Relaxed crystal structures

Sc3RhC4 (Immm), relaxed in r2SCAN:
{"group": "Immm", "cell": {"a": 3.393, "b": 4.473, "c": 12.21}, "sites": [["Sc", "2b", 0.5, 0, 0], ["Sc", "4i", 0, 0, 0.3108], ["Rh", "2d", 0, 0.5, 0], ["C", "8l", 0, 0.1606, 0.1287]]}

Sc3IrC4 (Immm), relaxed in r2SCAN:
{"group": "Immm", "cell": {"a": 3.447, "b": 4.432, "c": 12.189}, "sites": [["Sc", "2b", 0.5, 0, 0], ["Sc", "4i", 0, 0, 0.3095], ["Ir", "2d", 0, 0.5, 0], ["C", "8l", 0, 0.1636, 0.1278]]}

Y2CCl (R-3m), relaxed in r2SCAN:
{"group": "R-3m", "cell": {"a": 3.663, "c": 20.078}, "sites": [["Y", "6c", 0, 0, 0.2701], ["C", "3a", 0, 0, 0], ["Cl", "3b", 0, 0, 0.5]]}

Y2CF (P-3m1), relaxed in r2SCAN:
{"group": "P-3m1", "cell": {"a": 3.652, "c": 12.514}, "sites": [["Y", "2d", "1/3", "2/3", 0.1389], ["Y", "2d", "1/3", "2/3", 0.645], ["C", "2c", 0, 0, 0.246], ["F", "2d", "1/3", "2/3", 0.4425]]}

La2CF (R-3m), relaxed in PBEsol:
{"group": "R-3m", "cell": {"a": 3.764, "c": 18.494}, "sites": [["La", "6c", 0, 0, 0.2561], ["C", "3a", 0, 0, 0], ["F", "3b", 0, 0, 0.5]]}

LaYCF (P-3m1), relaxed in r2SCAN:
{"group": "P-3m1", "cell": {"a": 3.695, "c": 13.168}, "sites": [["La", "2d", "1/3", "2/3", 0.1497], ["Y", "2d", "1/3", "2/3", 0.6361], ["C", "2c", 0, 0, 0.2611], ["F", "2d", "1/3", "2/3", 0.4465]]}

LaYCF (R-3m), relaxed in r2SCAN:
{"group": "R-3m", "cell": {"a": 3.696, "c": 39.922}, "sites": [["La", "6c", 0, 0, 0.282], ["Y", "6c", 0, 0, 0.1217], ["C", "6c", 0, 0, 0.421], ["F", "6c", 0, 0, 0.1843]]}

LaYCF (R3m), relaxed in r2SCAN:
{"group": "R3m", "cell": {"a": 3.641, "c": 18.598}, "sites": [["La", "3a", 0, 0, 0.25], ["Y", "3a", 0, 0, 0.732], ["C", "3a", 0, 0, -0.0007], ["F", "3a", 0, 0, 0.4797]]}

LaYCF (P-3m1), relaxed in r2SCAN:
{"group": "P-3m1", "cell": {"a": 3.67, "c": 25.678}, "sites": [["La", "2d", "1/3", "2/3", 0.0814], ["La", "2c", 0, 0, 0.1949], ["Y", "2d", "1/3", "2/3", 0.6739], ["Y", "2d", "1/3", "2/3", 0.4296], ["C", "2d", "1/3", "2/3", 0.8625], ["C", "2c", 0, 0, 0.3759], ["F", "2d", "1/3", "2/3", 0.2725], ["F", "2d", "1/3", "2/3", 0.5277]]}
